Relaxed structures: Fm-3m NaF(100) on I-43m Ca4Al6O13(100)

8 cells of NaF(100) on 1 of Ca4Al6O13(100), with [010] along [001]; the film is strained by −3.4% and −3.4% in the plane and +1.3% along its normal. The learned potential PET-MAD placed the film on the substrate, for up to three pairs of terminations. DFT then relaxed up to 6 Å on each side of the interface, with the rest of the substrate held and the rest of the film rigid, and the same atoms of each slab alone.

The interface (30 Al, 20 Ca, 64 F, 64 Na and 65 O atoms), relaxed in r2SCAN+rVV10:
243
Lattice="8.7841 0 0 0 8.7841 0 0 0 53.76" pbc="T T F"
Ca 3.032 1.887 6.937
O 0.798 2.04 6.861
Al 0.293 3.564 7.431
O 1.289 4.854 7.863
O 4.991 1.2 7.957
O 7.483 3.464 8.019
Ca 7.353 1.173 8.06
O 5.714 5.687 8.519
O 3.197 3.094 8.684
Al 6.621 4.373 9.24
Al 2.229 4.425 9.266
Al 4.478 2.107 9.376
Al 4.611 6.43 9.533
O 8.444 0.33 9.708
O 3.149 5.717 10.034
O 5.654 3.172 10.117
O 7.582 5.138 10.497
O 3.624 1.178 10.598
O 1.282 3.696 10.562
O 5.221 7.58 10.62
Ca 1.317 1.418 10.707
Ca 7.533 7.421 10.726
Al 0.001 4.402 11.52
Al 4.389 8.777 11.611
Ca 5.776 3.036 12.379
Ca 2.992 5.713 12.384
O 8.02 3.184 12.521
O 0.766 5.644 12.498
O 5.582 0.815 12.583
O 3.183 7.943 12.566
O 1.229 1.229 12.968
O 7.555 7.555 12.968
Al 2.196 0 13.755
Al 6.588 0 13.755
Al 0 2.196 13.755
O 4.392 4.392 13.755
Al 0 6.588 13.755
O 7.555 1.229 14.542
O 1.229 7.555 14.542
O 3.163 0.787 14.985
O 0.787 3.163 14.985
O 7.997 5.621 14.985
O 5.621 7.997 14.985
Ca 3.043 3.043 15.105
Ca 5.742 5.742 15.105
Al 4.392 0 15.951
Al 0 4.392 15.951
Ca 7.434 1.349 16.798
Ca 1.349 7.434 16.798
O 5.179 1.229 16.918
O 7.555 3.605 16.918
O 1.229 5.179 16.918
O 3.605 7.555 16.918
O 3.163 3.163 17.36
O 5.621 5.621 17.36
O 0 0 18.148
Al 4.392 2.196 18.148
Al 2.196 4.392 18.148
Al 6.588 4.392 18.148
Al 4.392 6.588 18.148
O 5.621 3.163 18.934
O 3.163 5.621 18.934
O 3.605 1.229 19.377
O 1.229 3.605 19.377
O 7.555 5.179 19.377
O 5.179 7.555 19.377
Ca 1.349 1.349 19.497
Ca 7.434 7.434 19.497
Al 4.392 0 20.343
Al 0 4.392 20.343
Ca 5.742 3.043 21.19
Ca 3.043 5.742 21.19
O 5.621 0.787 21.31
O 7.997 3.163 21.31
O 0.787 5.621 21.31
O 3.163 7.997 21.31
O 1.229 1.229 21.753
O 7.555 7.555 21.753
Al 2.196 0 22.54
Al 6.588 0 22.54
Al 0 2.196 22.54
O 4.392 4.392 22.54
Al 0 6.588 22.54
O 7.555 1.229 23.326
O 1.229 7.555 23.326
O 3.225 0.806 23.737
O 0.724 3.17 23.805
O 8.04 5.676 23.835
O 5.622 7.946 23.761
Ca 2.97 3.035 23.878
Ca 5.793 5.692 23.944
Al 4.384 8.723 24.726
Al 8.681 4.356 24.797
Ca 1.156 7.25 25.501
Ca 7.521 1.374 25.551
O 7.29 3.659 25.604
O 3.5 7.442 25.583
O 5.172 1.032 25.871
O 1.044 5.021 25.922
O 3.038 3.16 26.153
O 5.547 5.652 26.301
O 0.265 0.124 26.424
Al 4.041 6.299 26.707
Al 4.162 2.091 26.933
Al 6.416 4.282 27.011
Al 2.05 4.276 27.137
O 5.419 3.019 27.717
O 3.01 5.592 27.83
Ca 1.325 1.006 28.091
O 3.632 0.957 28.144
O 7.464 4.717 28.325
Ca 5.968 0.739 28.363
O 1.275 3.355 28.393
O 7.875 1.716 28.476
Al 8.367 3.333 28.763
Na 5.689 3.469 30.103
Na 3.475 5.522 30.208
F 1.354 1.072 30.493
Na 3.558 1.14 30.517
Na 7.879 5.653 30.463
F 5.777 1.073 30.551
F 8.141 3.386 30.558
F 5.683 5.546 30.722
F 3.542 7.709 30.735
F 7.874 7.798 30.662
Na 7.976 1.147 30.775
F 3.677 3.334 30.774
Na 1.591 3.365 30.762
F 1.3 5.52 30.768
Na 1.351 7.654 30.799
Na 5.685 7.646 30.956
Na 1.391 1.127 33.044
F 3.562 1.119 32.967
Na 5.743 1.159 33.022
F 7.965 1.151 32.99
F 1.379 3.298 33.01
Na 3.627 3.348 32.994
Na 7.968 3.37 33.028
Na 1.367 5.514 33.014
Na 5.719 5.479 32.986
F 7.935 5.542 32.981
F 1.337 7.736 33.045
Na 3.54 7.693 33.033
F 5.816 3.305 33.055
F 3.541 5.526 33.106
F 5.753 7.736 33.11
Na 7.941 7.715 33.054
F 1.368 1.129 35.341
Na 3.568 1.129 35.331
F 5.763 1.129 35.347
Na 7.955 1.137 35.343
Na 1.382 3.328 35.341
F 3.571 3.316 35.349
Na 5.767 3.329 35.346
F 7.971 3.328 35.343
Na 7.946 5.526 35.331
F 1.354 5.52 35.351
Na 3.561 5.519 35.352
F 5.761 5.52 35.358
Na 1.365 7.712 35.358
F 3.554 7.725 35.362
Na 5.75 7.712 35.369
F 7.954 7.726 35.353
Na 1.368 1.13 37.668
F 3.564 1.13 37.668
Na 5.76 1.13 37.668
F 7.956 1.13 37.668
F 1.368 3.326 37.668
Na 3.564 3.326 37.668
F 5.76 3.326 37.668
Na 7.956 3.326 37.668
Na 1.368 5.522 37.668
F 3.564 5.522 37.668
Na 5.76 5.522 37.668
F 7.956 5.522 37.668
F 1.368 7.718 37.668
Na 3.564 7.718 37.668
F 5.76 7.718 37.668
Na 7.956 7.718 37.668
F 1.368 1.13 39.971
Na 3.564 1.13 39.971
F 5.76 1.13 39.971
Na 7.956 1.13 39.971
Na 1.368 3.326 39.971
F 3.564 3.326 39.971
Na 5.76 3.326 39.971
F 7.956 3.326 39.971
F 1.368 5.522 39.971
Na 3.564 5.522 39.971
F 5.76 5.522 39.971
Na 7.956 5.522 39.971
Na 1.368 7.718 39.971
F 3.564 7.718 39.971
Na 5.76 7.718 39.971
F 7.956 7.718 39.971
Na 1.368 1.13 42.274
F 3.564 1.13 42.274
Na 5.76 1.13 42.274
F 7.956 1.13 42.274
F 1.368 3.326 42.274
Na 3.564 3.326 42.274
F 5.76 3.326 42.274
Na 7.956 3.326 42.274
Na 1.368 5.522 42.274
F 3.564 5.522 42.274
Na 5.76 5.522 42.274
F 7.956 5.522 42.274
F 1.368 7.718 42.274
Na 3.564 7.718 42.274
F 5.76 7.718 42.274
Na 7.956 7.718 42.274
F 1.375 1.134 44.586
Na 3.57 1.134 44.594
F 5.767 1.134 44.586
Na 7.962 1.134 44.594
Na 1.374 3.33 44.594
F 3.571 3.33 44.586
Na 5.766 3.33 44.594
F 7.963 3.33 44.586
F 1.375 5.526 44.586
Na 3.57 5.526 44.594
F 5.767 5.526 44.586
Na 7.962 5.526 44.594
Na 1.374 7.722 44.594
F 3.571 7.722 44.586
Na 5.766 7.722 44.594
F 7.963 7.722 44.586
Na 1.368 1.128 46.892
F 3.565 1.129 46.935
Na 5.76 1.128 46.892
F 7.957 1.129 46.935
F 1.369 3.325 46.935
Na 3.564 3.324 46.892
F 5.761 3.325 46.935
Na 7.956 3.324 46.892
Na 1.368 5.52 46.892
F 3.565 5.521 46.935
Na 5.76 5.52 46.892
F 7.957 5.521 46.935
F 1.369 7.717 46.935
Na 3.564 7.716 46.892
F 5.761 7.717 46.935
Na 7.956 7.716 46.892

The strained slab of Fm-3m NaF(100) alone (64 F and 64 Na atoms), relaxed in r2SCAN+rVV10:
128
Lattice="8.7841 0 0 0 8.7841 0 0 0 30.24" pbc="T T F"
F 1.369 1.12 7.016
Na 3.565 1.119 7.03
F 5.761 1.12 7.016
Na 7.957 1.12 7.034
Na 1.369 3.316 7.034
F 3.565 3.315 7.016
Na 5.761 3.316 7.032
F 7.957 3.316 7.019
F 1.368 5.512 7.015
Na 3.565 5.511 7.03
F 5.761 5.511 7.014
Na 7.955 5.512 7.034
Na 1.369 7.708 7.032
F 3.565 7.707 7.016
Na 5.761 7.707 7.034
F 7.957 7.708 7.019
Na 1.368 1.121 9.342
F 3.564 1.12 9.345
Na 5.759 1.121 9.34
F 7.956 1.121 9.347
F 1.368 3.317 9.346
Na 3.564 3.316 9.34
F 5.76 3.317 9.346
Na 7.955 3.317 9.344
Na 1.369 5.513 9.34
F 3.564 5.512 9.344
Na 5.76 5.513 9.344
F 7.956 5.513 9.346
F 1.368 7.709 9.346
Na 3.564 7.708 9.342
F 5.76 7.709 9.345
Na 7.956 7.71 9.341
F 1.369 1.122 11.663
Na 3.565 1.12 11.664
F 5.761 1.122 11.663
Na 7.957 1.122 11.664
Na 1.369 3.318 11.663
F 3.565 3.317 11.663
Na 5.76 3.317 11.665
F 7.957 3.318 11.664
F 1.369 5.514 11.663
Na 3.563 5.513 11.661
F 5.761 5.514 11.663
Na 7.957 5.514 11.664
Na 1.369 7.71 11.664
F 3.565 7.709 11.664
Na 5.761 7.71 11.663
F 7.957 7.71 11.663
Na 1.368 1.122 13.98
F 3.564 1.122 13.98
Na 5.76 1.122 13.98
F 7.956 1.122 13.98
F 1.368 3.318 13.98
Na 3.564 3.318 13.98
F 5.76 3.318 13.98
Na 7.956 3.318 13.98
Na 1.368 5.514 13.98
F 3.564 5.514 13.98
Na 5.76 5.514 13.98
F 7.956 5.514 13.98
F 1.368 7.71 13.98
Na 3.564 7.71 13.98
F 5.76 7.71 13.98
Na 7.956 7.71 13.98
F 1.368 1.122 16.283
Na 3.564 1.122 16.283
F 5.76 1.122 16.283
Na 7.956 1.122 16.283
Na 1.368 3.318 16.283
F 3.564 3.318 16.283
Na 5.76 3.318 16.283
F 7.956 3.318 16.283
F 1.368 5.514 16.283
Na 3.564 5.514 16.283
F 5.76 5.514 16.283
Na 7.956 5.514 16.283
Na 1.368 7.71 16.283
F 3.564 7.71 16.283
Na 5.76 7.71 16.283
F 7.956 7.71 16.283
Na 1.368 1.122 18.586
F 3.564 1.122 18.586
Na 5.76 1.122 18.586
F 7.956 1.122 18.586
F 1.368 3.318 18.586
Na 3.564 3.318 18.586
F 5.76 3.318 18.586
Na 7.956 3.318 18.586
Na 1.368 5.514 18.586
F 3.564 5.514 18.586
Na 5.76 5.514 18.586
F 7.956 5.514 18.586
F 1.368 7.71 18.586
Na 3.564 7.71 18.586
F 5.76 7.71 18.586
Na 7.956 7.71 18.586
F 1.375 1.126 20.898
Na 3.57 1.125 20.907
F 5.767 1.126 20.898
Na 7.962 1.125 20.907
Na 1.374 3.321 20.907
F 3.571 3.322 20.898
Na 5.766 3.321 20.907
F 7.963 3.322 20.898
F 1.375 5.518 20.898
Na 3.57 5.517 20.907
F 5.767 5.518 20.898
Na 7.962 5.517 20.907
Na 1.374 7.713 20.907
F 3.571 7.714 20.898
Na 5.766 7.713 20.907
F 7.963 7.714 20.898
Na 1.368 1.12 23.204
F 3.565 1.121 23.247
Na 5.76 1.12 23.204
F 7.957 1.121 23.247
F 1.369 3.317 23.247
Na 3.564 3.316 23.204
F 5.761 3.317 23.247
Na 7.956 3.316 23.204
Na 1.368 5.512 23.204
F 3.565 5.513 23.247
Na 5.76 5.512 23.204
F 7.957 5.513 23.247
F 1.369 7.709 23.247
Na 3.564 7.708 23.204
F 5.761 7.709 23.247
Na 7.956 7.708 23.204
